Relaxed structures from a DFT study of the perfect 60° dislocation in AlSb (F-43m)

They can include metastable forms and reference structures, such as a clean host or a free molecule. Learned potentials proposed many of the starting structures, and made any amorphous part.

A clean dipole's atoms and cell (144 Al and 144 Sb atoms), relaxed in r2SCAN:
288
Lattice="20.4732 -21.5104 -1.1442 24.3889 21.5104 1.1442 0 0 8.7394" pbc="T T T"
Sb 20.613 -20.176 0.03
Sb 15.954 -16.591 0.221
Sb 23.431 -16.591 0.221
Al 18.489 -15.673 0.239
Al 25.967 -15.673 0.238
Sb 18.773 -13.006 0.412
Sb 26.25 -13.006 0.411
Al 13.831 -12.088 0.429
Al 21.308 -12.089 0.429
Al 28.785 -12.088 0.429
Sb 14.115 -9.421 0.602
Sb 21.592 -9.421 0.602
Sb 29.069 -9.421 0.602
Al 9.173 -8.503 0.62
Al 16.65 -8.503 0.62
Al 24.127 -8.503 0.619
Al 31.604 -8.503 0.62
Sb 9.456 -5.836 0.793
Sb 16.934 -5.836 0.793
Sb 24.41 -5.836 0.793
Sb 31.887 -5.836 0.793
Al 11.992 -4.918 0.811
Al 19.469 -4.918 0.811
Al 26.946 -4.918 0.811
Al 34.423 -4.918 0.811
Sb 4.798 -2.251 0.984
Sb 12.275 -2.251 0.984
Sb 19.752 -2.251 0.984
Sb 27.229 -2.251 0.984
Sb 34.706 -2.251 0.984
Sb 42.183 -2.251 0.984
Al 7.333 -1.333 1.001
Al 14.81 -1.333 1.002
Al 22.287 -1.333 1.001
Al 29.764 -1.333 1.001
Al 37.241 -1.333 1.001
Sb 7.617 1.334 1.174
Sb 15.094 1.335 1.174
Sb 22.571 1.335 1.174
Sb 30.047 1.335 1.175
Sb 37.524 1.334 1.174
Al 2.675 2.252 1.192
Al 10.152 2.252 1.192
Al 17.63 2.252 1.192
Al 25.106 2.252 1.192
Al 32.583 2.252 1.192
Al 40.06 2.252 1.192
Sb 10.435 4.919 1.365
Sb 17.913 4.92 1.366
Sb 25.389 4.919 1.366
Sb 32.866 4.919 1.366
Al 12.971 5.837 1.383
Al 20.448 5.837 1.383
Al 27.925 5.837 1.383
Al 35.401 5.837 1.383
Sb 13.254 8.505 1.556
Sb 20.731 8.505 1.556
Sb 28.208 8.505 1.556
Sb 35.685 8.505 1.556
Al 15.79 9.422 1.573
Al 23.267 9.422 1.574
Al 30.743 9.422 1.574
Sb 16.073 12.089 1.746
Sb 23.55 12.09 1.747
Sb 31.027 12.09 1.747
Al 18.608 13.007 1.764
Al 26.085 13.007 1.764
Sb 18.891 15.675 1.938
Sb 26.368 15.675 1.938
Al 21.427 16.592 1.955
Al 28.904 16.592 1.955
Al 24.245 20.177 2.146
Al 19.409 -19.259 2.232
Sb 19.693 -16.591 2.406
Al 22.228 -15.674 2.423
Sb 15.034 -13.006 2.597
Sb 22.511 -13.006 2.596
Sb 29.989 -13.006 2.596
Al 17.57 -12.088 2.614
Al 25.047 -12.088 2.614
Sb 10.376 -9.421 2.787
Sb 17.853 -9.421 2.787
Sb 25.33 -9.421 2.787
Sb 32.807 -9.421 2.787
Al 12.912 -8.503 2.805
Al 20.389 -8.503 2.805
Al 27.866 -8.503 2.804
Sb 5.718 -5.836 2.978
Sb 13.195 -5.836 2.978
Sb 20.672 -5.836 2.978
Sb 28.149 -5.836 2.978
Sb 35.626 -5.836 2.978
Al 8.253 -4.918 2.996
Al 15.73 -4.918 2.996
Al 23.207 -4.918 2.996
Al 30.684 -4.918 2.996
Al 38.161 -4.918 2.996
Sb 8.536 -2.251 3.169
Sb 16.014 -2.251 3.169
Sb 23.49 -2.25 3.169
Sb 30.967 -2.25 3.169
Sb 38.444 -2.251 3.169
Al 3.595 -1.333 3.186
Al 11.072 -1.333 3.186
Al 18.549 -1.333 3.186
Al 26.026 -1.333 3.186
Al 33.502 -1.333 3.186
Al 40.979 -1.333 3.186
Sb 3.878 1.334 3.359
Sb 11.356 1.334 3.359
Sb 18.833 1.334 3.36
Sb 26.309 1.334 3.36
Sb 33.786 1.334 3.359
Sb 41.263 1.334 3.359
Al 6.413 2.252 3.377
Al 13.891 2.252 3.377
Al 21.368 2.252 3.377
Al 28.844 2.252 3.377
Al 36.321 2.252 3.377
Sb 6.697 4.92 3.55
Sb 14.174 4.92 3.55
Sb 21.651 4.92 3.55
Sb 29.128 4.92 3.55
Sb 36.604 4.92 3.55
Al 9.232 5.837 3.568
Al 16.71 5.837 3.568
Al 24.186 5.837 3.568
Al 31.663 5.837 3.568
Al 39.14 5.837 3.568
Sb 16.993 8.505 3.741
Sb 24.47 8.505 3.741
Sb 31.946 8.505 3.741
Al 12.051 9.422 3.758
Al 19.528 9.422 3.758
Al 27.005 9.422 3.758
Al 34.482 9.422 3.758
Sb 19.811 12.09 3.931
Sb 27.288 12.09 3.932
Al 14.87 13.007 3.949
Al 22.347 13.007 3.949
Al 29.824 13.007 3.949
Sb 22.63 15.675 4.122
Al 25.165 16.592 4.14
Sb 25.448 19.26 4.313
Sb 20.613 -20.176 4.4
Sb 15.954 -16.591 4.591
Sb 23.431 -16.591 4.591
Al 18.489 -15.673 4.608
Al 25.967 -15.674 4.608
Sb 18.773 -13.006 4.781
Sb 26.25 -13.006 4.781
Al 13.831 -12.088 4.799
Al 21.308 -12.089 4.799
Al 28.785 -12.089 4.799
Sb 14.115 -9.421 4.972
Sb 21.592 -9.421 4.972
Sb 29.069 -9.421 4.972
Al 9.173 -8.503 4.99
Al 16.65 -8.503 4.99
Al 24.127 -8.503 4.989
Al 31.604 -8.503 4.989
Sb 9.456 -5.836 5.163
Sb 16.934 -5.836 5.163
Sb 24.41 -5.836 5.163
Sb 31.887 -5.836 5.163
Al 11.992 -4.918 5.181
Al 19.469 -4.918 5.181
Al 26.946 -4.918 5.18
Al 34.423 -4.918 5.18
Sb 4.798 -2.251 5.354
Sb 12.275 -2.251 5.354
Sb 19.752 -2.251 5.354
Sb 27.229 -2.251 5.354
Sb 34.706 -2.251 5.353
Sb 42.183 -2.251 5.354
Al 7.333 -1.333 5.371
Al 14.811 -1.333 5.371
Al 22.287 -1.333 5.371
Al 29.764 -1.333 5.371
Al 37.241 -1.333 5.371
Sb 7.617 1.334 5.544
Sb 15.094 1.334 5.544
Sb 22.571 1.335 5.544
Sb 30.047 1.335 5.544
Sb 37.524 1.334 5.544
Al 2.675 2.252 5.562
Al 10.152 2.252 5.561
Al 17.63 2.252 5.562
Al 25.106 2.252 5.562
Al 32.583 2.252 5.562
Al 40.06 2.252 5.562
Sb 10.435 4.919 5.735
Sb 17.913 4.919 5.735
Sb 25.389 4.92 5.735
Sb 32.866 4.919 5.735
Al 12.971 5.837 5.753
Al 20.448 5.837 5.753
Al 27.925 5.837 5.753
Al 35.401 5.837 5.753
Sb 13.254 8.504 5.925
Sb 20.731 8.505 5.926
Sb 28.208 8.505 5.926
Sb 35.685 8.505 5.926
Al 15.79 9.422 5.943
Al 23.267 9.422 5.943
Al 30.743 9.422 5.943
Sb 16.073 12.089 6.116
Sb 23.55 12.09 6.116
Sb 31.027 12.09 6.116
Al 18.608 13.007 6.134
Al 26.085 13.007 6.134
Sb 18.891 15.675 6.307
Sb 26.368 15.675 6.307
Al 21.427 16.592 6.325
Al 28.904 16.592 6.325
Al 24.245 20.177 6.515
Al 19.409 -19.259 6.602
Sb 19.693 -16.591 6.776
Al 22.228 -15.674 6.793
Sb 15.034 -13.006 6.966
Sb 22.511 -13.006 6.966
Sb 29.989 -13.006 6.966
Al 17.57 -12.088 6.984
Al 25.047 -12.088 6.983
Sb 10.376 -9.421 7.157
Sb 17.853 -9.421 7.157
Sb 25.33 -9.421 7.157
Sb 32.807 -9.421 7.157
Al 12.912 -8.503 7.175
Al 20.389 -8.503 7.174
Al 27.866 -8.503 7.174
Sb 5.718 -5.836 7.348
Sb 13.195 -5.836 7.348
Sb 20.672 -5.836 7.348
Sb 28.149 -5.836 7.348
Sb 35.626 -5.836 7.348
Al 8.253 -4.918 7.366
Al 15.73 -4.918 7.365
Al 23.207 -4.918 7.365
Al 30.684 -4.918 7.365
Al 38.161 -4.918 7.365
Sb 8.536 -2.251 7.538
Sb 16.014 -2.251 7.539
Sb 23.491 -2.251 7.538
Sb 30.967 -2.251 7.538
Sb 38.444 -2.251 7.538
Al 3.595 -1.333 7.556
Al 11.072 -1.333 7.556
Al 18.549 -1.333 7.556
Al 26.026 -1.333 7.556
Al 33.502 -1.333 7.556
Al 40.979 -1.333 7.556
Sb 3.878 1.334 7.729
Sb 11.355 1.334 7.729
Sb 18.833 1.334 7.729
Sb 26.309 1.335 7.729
Sb 33.786 1.334 7.729
Sb 41.263 1.334 7.729
Al 6.413 2.252 7.746
Al 13.891 2.252 7.746
Al 21.368 2.252 7.746
Al 28.844 2.252 7.747
Al 36.321 2.252 7.747
Sb 6.697 4.919 7.92
Sb 14.174 4.919 7.92
Sb 21.651 4.92 7.92
Sb 29.128 4.92 7.92
Sb 36.604 4.919 7.92
Al 9.232 5.837 7.937
Al 16.71 5.837 7.937
Al 24.186 5.837 7.938
Al 31.663 5.837 7.938
Al 39.14 5.837 7.938
Sb 16.993 8.504 8.11
Sb 24.47 8.505 8.111
Sb 31.946 8.505 8.111
Al 12.051 9.422 8.128
Al 19.528 9.422 8.128
Al 27.005 9.422 8.128
Al 34.482 9.422 8.128
Sb 19.811 12.09 8.301
Sb 27.288 12.09 8.301
Al 14.87 13.007 8.318
Al 22.347 13.007 8.319
Al 29.824 13.007 8.319
Sb 22.63 15.675 8.492
Al 25.165 16.592 8.51
Sb 25.448 19.26 8.683

A clean dipole's atoms and cell (144 Al and 144 Sb atoms), relaxed in r2SCAN:
288
Lattice="20.5615 -21.3438 -1.0704 24.9072 21.3438 0.7568 0 0 8.7394" pbc="T T T"
Al 31.916 1.86 -0.102
Sb 21.737 -20.03 -0.023
Sb 19.472 -2.209 -0.006
Al 14.534 -1.327 -0.027
Al 21.942 -1.311 -0.003
Sb 29.249 1.409 0.007
Sb 24.793 -16.458 0.106
Sb 17.23 -16.401 0.148
Al 19.769 -15.53 0.113
Al 19.771 -4.863 0.125
Sb 26.909 -2.257 0.06
Sb 11.997 -2.078 0.055
Al 29.322 -1.251 0.136
Sb 27.535 -12.951 0.242
Sb 19.89 -12.862 0.182
Al 22.426 -11.993 0.177
Sb 22.43 -9.321 0.185
Al 24.97 -8.471 0.213
Al 17.392 -8.406 0.213
Sb 17.285 -5.757 0.174
Sb 24.868 -5.795 0.154
Al 27.395 -4.897 0.198
Al 14.91 -11.872 0.262
Sb 30.155 -9.365 0.334
Sb 14.873 -9.218 0.3
Sb 32.75 -5.563 0.344
Al 12.279 -4.743 0.317
Sb 12.423 -12.761 0.365
Al 30.125 -12.128 0.401
Al 32.687 -8.348 0.415
Al 9.922 -8.476 0.48
Al 35.406 -4.742 0.518
Sb 9.908 -5.851 0.561
Sb 35.868 -2.053 0.57
Al 38.51 -1.259 0.648
Al 5.041 -4.942 0.719
Al 7.764 -1.379 0.746
Sb 39.173 1.371 0.803
Al 41.729 2.286 0.779
Al 34.327 2.637 0.849
Sb 5.286 -2.313 0.858
Sb 8.763 1.042 1
Al 3.768 2.232 1.035
Al 37.301 5.955 1.025
Sb 34.793 5.209 1.142
Al 6.861 5.685 1.256
Al 32.328 9.421 1.275
Al 30.081 5.627 1.399
Sb 29.932 8.321 1.432
Sb 32.318 12.048 1.355
Al 27.397 12.808 1.503
Sb 14.653 8.334 1.613
Al 24.896 9.313 1.624
Sb 17.239 11.999 1.609
Sb 24.869 11.975 1.598
Al 19.807 12.869 1.634
Sb 27.462 15.476 1.565
Al 22.517 16.446 1.644
Sb 12.133 4.441 1.672
Sb 27.561 4.894 1.73
Al 14.673 5.584 1.725
Sb 22.377 8.442 1.679
Al 17.206 9.287 1.661
Sb 19.949 15.555 1.65
Sb 22.889 19.11 1.715
Al 25.45 20.028 1.689
Sb 19.992 4.906 1.805
Al 22.511 5.776 1.783
Sb 17.879 1.352 2.037
Al 20.363 2.254 2.02
Al 11.064 -0.565 2.106
Sb 25.453 1.336 2.083
Al 12.592 1.662 2.12
Al 27.933 2.278 2.141
Al 20.557 -19.092 2.173
Sb 15.762 -2.241 2.18
Sb 23.198 -2.233 2.202
Al 18.214 -1.299 2.16
Al 25.664 -1.326 2.222
Sb 32.492 0.116 2.191
Sb 20.986 -16.437 2.288
Al 23.553 -15.552 2.295
Al 16.081 -15.428 2.349
Sb 21.048 -5.763 2.318
Al 23.56 -4.892 2.322
Sb 30.656 -2.07 2.345
Sb 23.692 -12.873 2.361
Sb 16.138 -12.774 2.432
Al 26.264 -12.034 2.417
Al 18.663 -11.949 2.375
Sb 18.646 -9.293 2.393
Sb 26.286 -9.334 2.41
Al 21.16 -8.427 2.367
Sb 28.795 -5.716 2.411
Al 16.03 -4.872 2.358
Al 28.845 -8.449 2.494
Al 13.623 -8.329 2.498
Sb 13.522 -5.667 2.494
Al 31.355 -4.729 2.491
Sb 11.167 -9.299 2.644
Sb 33.959 -9.318 2.624
Sb 36.657 -5.703 2.711
Al 8.751 -4.934 2.769
Al 39.275 -4.867 2.767
Sb 39.695 -2.201 2.829
Al 42.28 -1.294 2.838
Al 34.966 -0.805 2.751
Sb 6.248 -5.799 2.883
Sb 8.95 -2.293 2.926
Sb 42.892 1.34 2.952
Sb 35.593 1.742 3.022
Al 38.152 2.461 3.005
Al 4.228 -1.295 3.06
Sb 4.958 1.301 3.207
Al 7.628 2.053 3.198
Sb 38.487 5.064 3.188
Al 36.087 9.415 3.328
Sb 8.113 4.729 3.449
Al 33.548 5.996 3.356
Sb 33.57 8.618 3.437
Sb 31.296 4.635 3.566
Al 28.686 9.237 3.637
Al 31.1 12.904 3.561
Sb 10.832 8.222 3.691
Sb 28.639 11.913 3.67
Al 10.798 5.428 3.778
Sb 26.161 8.435 3.805
Al 13.355 9.262 3.773
Sb 21.087 11.997 3.82
Al 15.966 12.922 3.784
Al 23.627 12.873 3.79
Sb 23.742 15.543 3.819
Al 26.283 16.423 3.766
Sb 16.128 4.873 3.942
Al 26.295 5.779 3.908
Sb 18.547 8.458 3.86
Al 21.092 9.322 3.859
Sb 26.607 19.088 3.861
Sb 23.803 4.885 3.982
Al 18.662 5.783 3.968
Sb 21.66 1.35 4.231
Al 16.581 2.242 4.202
Al 24.153 2.238 4.235
Sb 21.736 -20.03 4.346
Al 14.537 -1.326 4.345
Sb 14.128 1.287 4.304
Al 31.916 1.858 4.266
Sb 26.909 -2.257 4.43
Sb 19.471 -2.209 4.363
Sb 12.003 -2.078 4.426
Al 21.941 -1.311 4.366
Sb 29.249 1.409 4.376
Sb 24.793 -16.457 4.476
Sb 17.23 -16.401 4.518
Al 19.769 -15.53 4.483
Al 22.426 -11.993 4.546
Sb 17.285 -5.757 4.544
Sb 24.868 -5.795 4.523
Al 19.771 -4.863 4.495
Al 29.322 -1.251 4.506
Sb 27.535 -12.95 4.611
Sb 19.89 -12.862 4.552
Al 14.91 -11.872 4.632
Sb 22.43 -9.321 4.555
Al 24.97 -8.471 4.583
Al 17.392 -8.406 4.583
Al 27.395 -4.897 4.568
Sb 12.422 -12.761 4.735
Sb 30.155 -9.365 4.704
Sb 14.873 -9.218 4.67
Sb 32.75 -5.563 4.713
Al 12.28 -4.742 4.688
Al 30.125 -12.128 4.771
Al 9.921 -8.475 4.85
Al 32.687 -8.348 4.785
Sb 9.908 -5.851 4.93
Al 35.406 -4.742 4.888
Sb 35.869 -2.053 4.94
Al 38.51 -1.259 5.018
Al 5.041 -4.943 5.088
Al 7.766 -1.383 5.116
Al 41.729 2.286 5.149
Sb 5.287 -2.314 5.23
Sb 39.173 1.371 5.173
Al 34.328 2.637 5.219
Sb 8.759 1.04 5.372
Al 3.767 2.232 5.404
Al 37.301 5.955 5.394
Sb 34.792 5.209 5.512
Al 6.86 5.685 5.625
Al 32.328 9.422 5.644
Sb 32.318 12.049 5.724
Al 30.08 5.628 5.769
Sb 29.932 8.321 5.802
Al 27.397 12.808 5.873
Sb 27.461 15.475 5.934
Sb 12.134 4.443 6.042
Sb 14.653 8.334 5.983
Sb 22.377 8.442 6.049
Al 17.207 9.287 6.03
Al 24.896 9.313 5.994
Sb 17.239 12 5.979
Sb 24.868 11.975 5.968
Al 19.807 12.869 6.004
Sb 19.949 15.555 6.02
Al 22.517 16.446 6.013
Sb 27.561 4.894 6.099
Al 14.674 5.584 6.095
Sb 22.889 19.11 6.084
Al 25.45 20.028 6.058
Sb 19.992 4.906 6.175
Al 22.511 5.776 6.153
Sb 17.879 1.352 6.407
Al 20.363 2.254 6.39
Al 20.558 -19.092 6.543
Al 18.216 -1.299 6.53
Al 11.063 -0.557 6.468
Sb 25.453 1.337 6.453
Al 12.595 1.665 6.489
Al 27.933 2.278 6.511
Sb 15.764 -2.241 6.55
Sb 23.198 -2.233 6.571
Al 25.664 -1.326 6.591
Sb 32.493 0.118 6.562
Sb 20.986 -16.437 6.658
Al 23.553 -15.552 6.665
Al 16.081 -15.428 6.718
Sb 23.692 -12.874 6.73
Al 18.663 -11.949 6.745
Al 21.16 -8.427 6.737
Sb 21.048 -5.763 6.688
Al 16.03 -4.872 6.728
Al 23.559 -4.892 6.691
Sb 30.657 -2.069 6.715
Sb 16.138 -12.774 6.801
Al 26.264 -12.034 6.787
Sb 18.646 -9.292 6.763
Sb 26.286 -9.334 6.78
Sb 28.795 -5.716 6.781
Al 28.845 -8.449 6.864
Al 13.623 -8.329 6.868
Sb 13.522 -5.667 6.863
Al 31.356 -4.728 6.861
Sb 11.167 -9.299 7.014
Sb 33.959 -9.318 6.993
Sb 36.657 -5.703 7.081
Al 8.751 -4.936 7.139
Al 39.275 -4.867 7.136
Al 34.966 -0.804 7.121
Sb 39.696 -2.201 7.199
Al 42.28 -1.294 7.208
Sb 6.248 -5.799 7.253
Sb 8.954 -2.295 7.299
Sb 42.892 1.34 7.322
Al 4.226 -1.294 7.429
Sb 35.594 1.742 7.393
Al 38.152 2.461 7.374
Sb 4.956 1.301 7.575
Al 7.625 2.054 7.57
Sb 38.487 5.064 7.558
Al 33.548 5.996 7.726
Al 36.087 9.416 7.698
Sb 8.113 4.729 7.818
Sb 33.57 8.618 7.807
Sb 31.295 4.636 7.935
Al 31.1 12.904 7.93
Al 28.686 9.236 8.007
Sb 28.639 11.913 8.04
Al 10.797 5.428 8.148
Sb 10.832 8.222 8.061
Al 13.355 9.261 8.143
Al 26.283 16.423 8.136
Sb 26.161 8.435 8.175
Sb 18.547 8.458 8.229
Al 21.091 9.322 8.229
Sb 21.087 11.997 8.189
Al 15.966 12.922 8.153
Al 23.627 12.872 8.16
Sb 23.742 15.543 8.189
Sb 26.605 19.088 8.23
Sb 16.128 4.872 8.312
Al 18.662 5.782 8.338
Al 26.295 5.779 8.277
Sb 23.803 4.885 8.352
Sb 21.66 1.351 8.6
Al 16.58 2.241 8.572
Al 24.153 2.239 8.604
Sb 14.127 1.286 8.675

A clean dipole's atoms and cell (144 Al and 144 Sb atoms), relaxed in r2SCAN:
288
Lattice="20.5846 -21.4949 -0.9354 24.7167 21.4949 0.7055 0 0 8.7394" pbc="T T T"
Sb 27.082 -0.479 -0.06
Al 22.031 0.457 -0.085
Al 29.515 0.525 -0.109
Sb 19.566 -0.463 -0.028
Sb 17.511 -4.044 0.248
Sb 25.068 -4.046 0.164
Al 19.974 -3.125 0.162
Al 27.584 -3.132 0.188
Sb 22.488 -18.385 0.277
Al 17.533 -17.456 0.311
Al 25.102 -17.516 0.278
Sb 25.254 -14.816 0.326
Al 20.215 -13.871 0.334
Al 27.826 -13.944 0.334
Sb 20.259 -11.193 0.348
Sb 27.873 -11.222 0.347
Al 22.776 -10.301 0.323
Sb 22.715 -7.618 0.28
Al 17.687 -6.709 0.336
Al 25.233 -6.73 0.277
Al 12.58 -3.193 0.326
Sb 17.702 -14.781 0.375
Al 30.416 -10.286 0.438
Sb 30.425 -7.546 0.374
Sb 33.014 -3.753 0.38
Sb 12.801 -11.16 0.541
Al 15.295 -10.286 0.455
Sb 15.219 -7.641 0.478
Al 32.964 -6.531 0.462
Al 10.24 -6.844 0.576
Sb 10.18 -4.227 0.605
Al 35.74 -2.987 0.707
Al 8.643 0.325 0.749
Sb 7.751 -7.69 0.774
Al 5.52 -3.153 0.915
Sb 43.978 -0.477 0.933
Al 39.048 0.498 0.927
Sb 36.427 -0.359 0.989
Sb 6.067 -0.517 1.136
Sb 39.733 3.12 1.07
Al 1.265 0.471 1.194
Sb 9.638 2.92 1.16
Al 35.05 4.327 1.238
Al 37.542 7.705 1.196
Sb 32.615 3.366 1.342
Sb 35.027 6.935 1.302
Al 32.49 11.185 1.409
Al 12.378 3.74 1.505
Sb 12.351 6.515 1.482
Al 30.049 7.684 1.488
Sb 14.888 10.277 1.509
Sb 29.991 10.321 1.506
Sb 27.597 6.718 1.622
Al 14.893 7.534 1.578
Sb 22.519 10.278 1.636
Al 17.437 11.184 1.599
Al 25.028 11.182 1.61
Sb 17.493 13.893 1.602
Sb 25.061 13.856 1.639
Al 27.567 14.773 1.591
Al 27.756 4.057 1.695
Sb 20.077 6.702 1.676
Al 22.587 7.599 1.675
Al 20.056 14.766 1.653
Sb 27.721 17.443 1.677
Sb 20.254 17.452 1.72
Al 22.829 18.37 1.735
Sb 17.755 3.109 1.754
Sb 25.314 3.099 1.797
Al 20.263 4.019 1.787
Sb 23.337 -0.483 2.116
Sb 30.85 -0.394 2.129
Al 18.179 0.452 2.087
Al 25.795 0.455 2.091
Sb 15.7 -0.495 2.167
Al 23.753 -3.144 2.329
Sb 21.263 -4.045 2.357
Sb 28.973 -3.99 2.415
Al 16.213 -3.134 2.408
Sb 18.707 -18.385 2.486
Al 21.256 -17.453 2.457
Sb 21.446 -14.775 2.513
Al 23.991 -13.891 2.503
Sb 24.044 -11.201 2.51
Al 19.024 -10.287 2.541
Al 26.583 -10.315 2.521
Sb 18.951 -7.618 2.512
Sb 26.545 -7.614 2.476
Al 21.444 -6.72 2.463
Al 29.077 -6.693 2.534
Al 31.521 -3.021 2.498
Al 33.026 1.018 2.455
Al 16.519 -13.853 2.58
Sb 16.534 -11.199 2.613
Sb 31.686 -11.242 2.643
Al 13.934 -6.695 2.634
Sb 13.757 -4.032 2.586
Sb 10.136 -0.78 2.577
Al 11.547 -10.301 2.734
Sb 34.239 -7.503 2.676
Sb 11.483 -7.669 2.757
Al 36.821 -6.665 2.845
Al 9.155 -3.211 2.85
Sb 36.983 -3.958 2.9
Al 6.566 -6.74 2.968
Al 39.619 -3.107 2.972
Sb 6.655 -4.092 3.076
Sb 40.194 -0.461 3.105
Al 42.778 0.476 3.102
Al 35.437 0.807 3.218
Al 38.66 4.141 3.276
Sb 2.492 -0.473 3.361
Al 5.13 0.445 3.399
Sb 5.77 3.077 3.417
Sb 36.165 3.355 3.396
Al 8.439 3.909 3.373
Sb 38.734 6.785 3.361
Sb 8.501 6.629 3.468
Al 33.79 7.748 3.51
Al 31.361 4.222 3.551
Al 11.078 7.507 3.63
Sb 33.75 10.366 3.569
Sb 31.311 6.85 3.654
Al 13.622 11.242 3.669
Al 28.762 11.212 3.703
Sb 13.852 2.974 3.787
Sb 16.238 6.677 3.789
Al 18.771 7.59 3.842
Al 26.345 7.618 3.809
Sb 18.722 10.286 3.793
Sb 26.274 10.285 3.787
Al 21.255 11.176 3.817
Sb 21.305 13.862 3.834
Sb 28.78 13.866 3.756
Al 23.837 14.766 3.831
Sb 29.003 3.143 3.884
Al 16.381 3.972 3.89
Sb 23.86 6.7 3.865
Sb 24.032 17.446 3.903
Al 26.57 18.389 3.877
Sb 21.568 3.112 3.998
Al 24.048 4.027 3.967
Al 22.02 0.454 4.248
Sb 19.552 -0.464 4.275
Sb 27.084 -0.479 4.319
Al 29.516 0.525 4.267
Al 14.511 0.383 4.415
Sb 25.071 -4.048 4.54
Al 19.964 -3.123 4.514
Sb 22.466 -18.376 4.633
Al 25.063 -17.483 4.641
Sb 17.502 -4.049 4.586
Al 27.586 -3.132 4.561
Al 17.539 -17.459 4.69
Sb 25.243 -14.792 4.689
Al 20.219 -13.875 4.71
Al 27.814 -13.924 4.707
Sb 20.26 -11.196 4.725
Sb 27.87 -11.209 4.717
Al 22.779 -10.307 4.698
Sb 22.717 -7.623 4.657
Sb 30.426 -7.549 4.743
Al 17.685 -6.712 4.689
Al 25.235 -6.734 4.65
Sb 33.015 -3.754 4.749
Sb 17.705 -14.783 4.758
Al 15.292 -10.284 4.791
Al 30.418 -10.292 4.808
Sb 15.212 -7.637 4.775
Al 32.965 -6.533 4.832
Sb 12.798 -11.156 4.9
Al 12.619 -3.274 4.894
Al 10.022 0.421 4.93
Al 10.256 -6.866 4.981
Sb 10.203 -4.252 5.019
Sb 7.75 -7.675 5.126
Al 35.74 -2.988 5.079
Al 5.447 -3.27 5.302
Sb 43.957 -0.473 5.266
Al 39.054 0.496 5.309
Sb 36.431 -0.359 5.363
Sb 39.737 3.119 5.445
Sb 12.353 -0.693 5.511
Al 1.227 0.485 5.491
Sb 9.865 3.062 5.535
Al 35.05 4.326 5.608
Al 37.54 7.708 5.559
Sb 6.019 -0.687 5.665
Sb 32.613 3.368 5.712
Sb 35.027 6.933 5.675
Al 32.488 11.196 5.766
Al 12.483 3.89 5.896
Sb 12.402 6.615 5.853
Al 14.931 7.587 5.948
Al 30.049 7.686 5.854
Sb 14.906 10.313 5.878
Sb 29.991 10.325 5.872
Sb 20.074 6.708 6.044
Sb 27.597 6.718 5.99
Al 22.585 7.598 6.043
Sb 22.512 10.274 6.004
Al 17.453 11.202 5.969
Al 25.02 11.17 5.977
Sb 25.042 13.838 6.007
Sb 17.502 13.906 5.972
Al 27.547 14.734 5.957
Al 20.064 14.773 6.022
Sb 27.657 17.391 6.049
Sb 17.756 3.11 6.128
Al 27.755 4.056 6.064
Sb 20.26 17.457 6.086
Al 22.836 18.371 6.096
Sb 25.313 3.098 6.167
Al 20.259 4.029 6.155
Sb 23.299 -0.479 6.482
Sb 30.854 -0.395 6.499
Al 18.356 0.477 6.47
Al 25.769 0.45 6.458
Sb 15.947 -0.493 6.562
Sb 21.245 -4.039 6.721
Al 23.739 -3.14 6.695
Al 21.267 -17.467 6.838
Sb 26.548 -7.615 6.849
Al 21.432 -6.714 6.83
Sb 28.976 -3.99 6.785
Al 16.27 -3.155 6.781
Al 33.026 1.021 6.824
Sb 18.717 -18.394 6.862
Sb 21.452 -14.785 6.888
Al 23.995 -13.899 6.884
Al 16.511 -13.826 6.947
Sb 24.048 -11.207 6.886
Al 19.015 -10.277 6.91
Al 26.584 -10.315 6.896
Sb 18.935 -7.607 6.881
Al 29.079 -6.693 6.903
Al 31.523 -3.022 6.868
Sb 8.657 -0.661 6.923
Sb 16.516 -11.165 6.98
Sb 31.682 -11.246 7.019
Sb 34.239 -7.505 7.048
Al 14.001 -6.843 7.009
Sb 13.892 -4.227 6.993
Al 11.547 -10.33 7.108
Sb 11.51 -7.708 7.139
Al 36.821 -6.666 7.215
Al 8.986 -3.327 7.184
Sb 36.986 -3.959 7.27
Al 39.625 -3.106 7.341
Sb 6.549 -4.243 7.456
Sb 40.22 -0.464 7.48
Al 42.821 0.464 7.482
Al 35.435 0.809 7.587
Al 38.659 4.15 7.643
Sb 2.318 -0.462 7.693
Sb 5.729 3.056 7.735
Al 8.416 3.88 7.716
Sb 38.731 6.796 7.729
Al 4.864 0.458 7.755
Sb 36.166 3.356 7.766
Sb 8.497 6.61 7.815
Al 31.36 4.223 7.922
Al 33.785 7.753 7.878
Sb 33.74 10.373 7.935
Sb 31.308 6.851 8.023
Al 11.071 7.5 8.007
Al 13.62 11.238 8.043
Al 28.743 11.176 8.076
Sb 28.736 13.819 8.13
Al 31.244 14.634 8.053
Sb 13.875 2.994 8.152
Sb 16.247 6.691 8.16
Sb 23.853 6.693 8.234
Al 18.777 7.597 8.217
Al 26.338 7.604 8.179
Sb 18.726 10.292 8.165
Sb 26.257 10.266 8.157
Al 21.259 11.178 8.19
Sb 21.305 13.863 8.206
Al 23.836 14.766 8.204
Sb 29.002 3.143 8.254
Al 16.39 3.991 8.272
Al 24.045 4.022 8.336
Sb 24.017 17.444 8.277
Al 26.55 18.378 8.255
Sb 12.005 -0.666 8.392
Sb 21.566 3.108 8.366
Al 14.438 0.342 8.609
